Relaxed structures from a DFT study of an adatom of Sb on free-standing monolayer h-BN

They can include metastable forms and reference structures, such as a clean host or a free molecule. Learned potentials proposed many of the starting structures, and made any amorphous part.

A slab (B144N144Sb, charge -1, net moment 2 μB), relaxed in r2SCAN+rVV10:
289
Lattice="29.9931 0 0 -14.9966 25.9748 0 0 0 16" pbc="T T F"
B 4.998 0.002 6.421
B 7.498 0 6.417
B 9.997 0 6.431
B 12.497 0 6.45
B 19.996 0 6.448
B 22.496 0 6.435
B 24.995 0.003 6.437
N 5.002 1.441 6.419
N 7.501 1.441 6.408
N 9.999 1.442 6.421
N 12.498 1.442 6.44
N 19.994 1.442 6.443
N 22.492 1.441 6.433
N 24.991 1.441 6.441
B 6.246 2.164 6.413
B 8.746 2.164 6.412
B 11.246 2.164 6.428
B 13.746 2.164 6.444
B 18.747 2.164 6.447
B 21.247 2.164 6.438
B 23.747 2.164 6.439
N 6.25 3.606 6.415
N 8.749 3.606 6.408
N 11.248 3.607 6.422
N 13.747 3.607 6.438
N 16.246 3.607 6.446
N 18.745 3.607 6.444
N 21.244 3.606 6.439
N 23.743 3.606 6.445
B 4.991 4.326 6.446
B 7.493 4.327 6.412
B 9.995 4.328 6.414
B 12.496 4.328 6.429
B 14.996 4.328 6.442
B 17.497 4.328 6.446
B 19.998 4.328 6.443
B 22.5 4.327 6.446
N 7.497 5.771 6.416
N 9.997 5.771 6.414
N 12.497 5.771 6.427
N 14.996 5.771 6.44
N 17.496 5.771 6.446
N 19.996 5.771 6.446
B 6.24 6.489 6.435
B 8.743 6.491 6.415
B 11.245 6.492 6.422
B 13.746 6.492 6.435
B 16.247 6.492 6.445
B 18.748 6.492 6.448
N 6.247 7.936 6.431
N 8.747 7.936 6.418
N 11.247 7.936 6.424
N 13.746 7.936 6.438
N 16.246 7.936 6.448
B 4.991 8.653 6.439
B 7.492 8.655 6.423
B 9.994 8.656 6.422
B 12.495 8.657 6.433
B 14.996 8.657 6.446
N -2.499 10.103 6.446
N 0 10.105 6.433
N 2.498 10.103 6.426
N 4.997 10.101 6.423
N 7.497 10.101 6.421
N 9.996 10.101 6.426
N 12.496 10.101 6.438
B -1.248 10.821 6.437
B 1.248 10.821 6.427
B 3.745 10.82 6.423
B 6.244 10.82 6.422
B 8.744 10.821 6.425
B 11.245 10.821 6.435
B 13.746 10.822 6.447
N -3.748 12.267 6.449
N -1.25 12.269 6.434
N 1.249 12.269 6.424
N 3.748 12.267 6.422
N 6.247 12.266 6.424
N 8.747 12.266 6.43
N 11.247 12.266 6.44
B -2.498 12.986 6.445
B 0 12.987 6.433
B 2.498 12.986 6.427
B 4.996 12.986 6.427
B 7.495 12.986 6.43
B 9.996 12.987 6.438
B 12.496 12.987 6.448
N 0 14.433 6.444
N 2.499 14.432 6.437
N 4.998 14.431 6.435
N 7.497 14.431 6.437
N 9.997 14.43 6.443
B 1.249 15.152 6.447
B 3.748 15.152 6.442
B 6.247 15.151 6.441
B 8.746 15.152 6.443
B 11.246 15.152 6.449
N 6.248 16.595 6.449
N 8.747 16.595 6.448
B 9.997 17.318 6.45
N 9.997 18.76 6.449
B 11.247 19.484 6.449
N -11.247 20.925 6.449
N 8.747 20.924 6.447
N 11.247 20.925 6.445
B -9.998 21.649 6.445
B 9.998 21.649 6.443
B -12.497 21.651 6.449
B 12.497 21.651 6.448
N -12.496 23.09 6.445
N -9.996 23.089 6.434
N -7.496 23.088 6.439
N 7.496 23.088 6.444
N 9.996 23.089 6.438
N 12.496 23.09 6.448
B -11.248 23.815 6.437
B -8.748 23.812 6.43
B -6.249 23.811 6.44
B 6.248 23.811 6.449
B 8.748 23.812 6.438
B 11.248 23.815 6.443
N -11.245 25.253 6.432
N -8.745 25.252 6.417
N -6.246 25.252 6.427
N -3.748 25.252 6.446
N 6.246 25.252 6.442
N 8.745 25.252 6.432
N 11.245 25.253 6.443
B 0 0.016 6.521
B 2.498 0.009 6.461
B 14.996 0 6.461
B 17.496 0 6.459
B 27.495 0.009 6.47
N 2.503 1.442 6.474
N 14.996 1.442 6.453
N 17.495 1.442 6.453
N 27.491 1.442 6.486
B 3.745 2.167 6.454
B 16.246 2.164 6.451
B 26.248 2.167 6.472
N 3.752 3.605 6.466
N 26.242 3.605 6.488
B 25.003 4.326 6.474
N 4.998 5.771 6.459
N 22.496 5.771 6.453
N 24.996 5.771 6.491
B -3.735 6.486 6.529
B 3.736 6.486 6.503
B 21.25 6.491 6.451
B 23.753 6.489 6.471
N -3.747 7.936 6.491
N -1.249 7.94 6.484
N 1.249 7.94 6.474
N 3.747 7.936 6.464
N 18.746 7.936 6.452
N 21.246 7.936 6.456
N 23.746 7.936 6.47
B -4.991 8.653 6.473
B -2.493 8.653 6.473
B 0 8.654 6.465
B 2.493 8.653 6.454
B 17.498 8.657 6.453
B 19.999 8.656 6.457
B 22.501 8.655 6.462
N -4.997 10.101 6.458
N 14.996 10.101 6.45
N 17.496 10.101 6.458
N 19.996 10.101 6.461
N 22.496 10.101 6.461
B -6.244 10.82 6.46
B -3.745 10.82 6.451
B 16.247 10.822 6.457
B 18.748 10.821 6.462
B 21.249 10.821 6.463
N -6.248 12.266 6.46
N 13.746 12.266 6.452
N 16.246 12.266 6.462
N 18.746 12.266 6.467
N 21.246 12.266 6.466
B -7.496 12.986 6.466
B -4.996 12.986 6.458
B 14.996 12.987 6.459
B 17.497 12.987 6.466
B 19.997 12.987 6.469
N -7.498 14.431 6.47
N -4.998 14.431 6.464
N -2.499 14.432 6.454
N 12.497 14.431 6.452
N 14.996 14.431 6.462
N 17.496 14.431 6.468
N 19.996 14.43 6.471
B -8.747 15.152 6.472
B -6.247 15.151 6.47
B -3.748 15.152 6.464
B -1.249 15.152 6.455
B 13.746 15.153 6.458
B 16.246 15.153 6.465
B 18.747 15.152 6.47
N -8.748 16.595 6.473
N -6.248 16.596 6.474
N -3.749 16.596 6.472
N -1.25 16.597 6.467
N 1.25 16.597 6.46
N 3.749 16.596 6.454
N 11.247 16.595 6.451
N 13.747 16.596 6.457
N 16.246 16.596 6.464
N 18.746 16.595 6.469
B -9.997 17.318 6.469
B -7.498 17.317 6.473
B -4.998 17.317 6.475
B -2.499 17.317 6.474
B 0 17.317 6.469
B 2.499 17.317 6.463
B 4.998 17.317 6.456
B 7.497 17.317 6.451
B 12.497 17.319 6.453
B 14.996 17.319 6.46
B 17.496 17.319 6.465
N -9.997 18.76 6.464
N -7.498 18.76 6.47
N -4.998 18.76 6.477
N -2.499 18.76 6.48
N 0 18.76 6.478
N 2.499 18.76 6.472
N 4.998 18.76 6.462
N 7.497 18.76 6.454
N 12.497 18.761 6.451
N 14.996 18.761 6.456
N 17.496 18.761 6.46
B -11.247 19.484 6.458
B -8.748 19.483 6.463
B -6.248 19.482 6.471
B -3.749 19.481 6.478
B -1.25 19.481 6.481
B 1.25 19.481 6.478
B 3.749 19.481 6.469
B 6.248 19.482 6.459
B 8.748 19.483 6.45
B 13.747 19.485 6.453
B 16.246 19.485 6.456
N -8.747 20.924 6.453
N -6.247 20.924 6.464
N -3.748 20.924 6.475
N -1.249 20.924 6.482
N 1.249 20.924 6.481
N 3.748 20.924 6.472
N 6.247 20.924 6.458
N 13.747 20.926 6.451
N 16.246 20.926 6.452
B -7.498 21.647 6.452
B -4.999 21.646 6.465
B -2.499 21.646 6.477
B 0 21.646 6.481
B 2.499 21.646 6.476
B 4.999 21.646 6.464
B 7.498 21.647 6.45
B 14.997 21.652 6.454
N -4.997 23.088 6.455
N -2.499 23.088 6.47
N 0 23.088 6.477
N 2.499 23.088 6.473
N 4.997 23.088 6.459
N 14.997 23.091 6.461
B -13.747 23.82 6.462
B -3.749 23.81 6.458
B -1.25 23.81 6.471
B 1.25 23.81 6.473
B 3.749 23.81 6.464
B 13.747 23.82 6.464
N -13.746 25.255 6.48
N -1.249 25.253 6.462
N 1.249 25.253 6.466
N 3.748 25.252 6.458
N 13.746 25.255 6.484
N 0 1.444 6.591
B -1.251 2.183 6.585
B 1.251 2.183 6.578
B -2.484 4.319 6.588
B 2.485 4.319 6.572
N -2.499 5.772 6.597
N 2.499 5.772 6.579
B -1.233 6.486 6.585
B 1.234 6.486 6.576
N -1.262 3.6 6.678
N 1.264 3.6 6.67
N 0.001 5.788 6.674
B 0.002 4.329 7.069
Sb 0.01 4.33 9.592
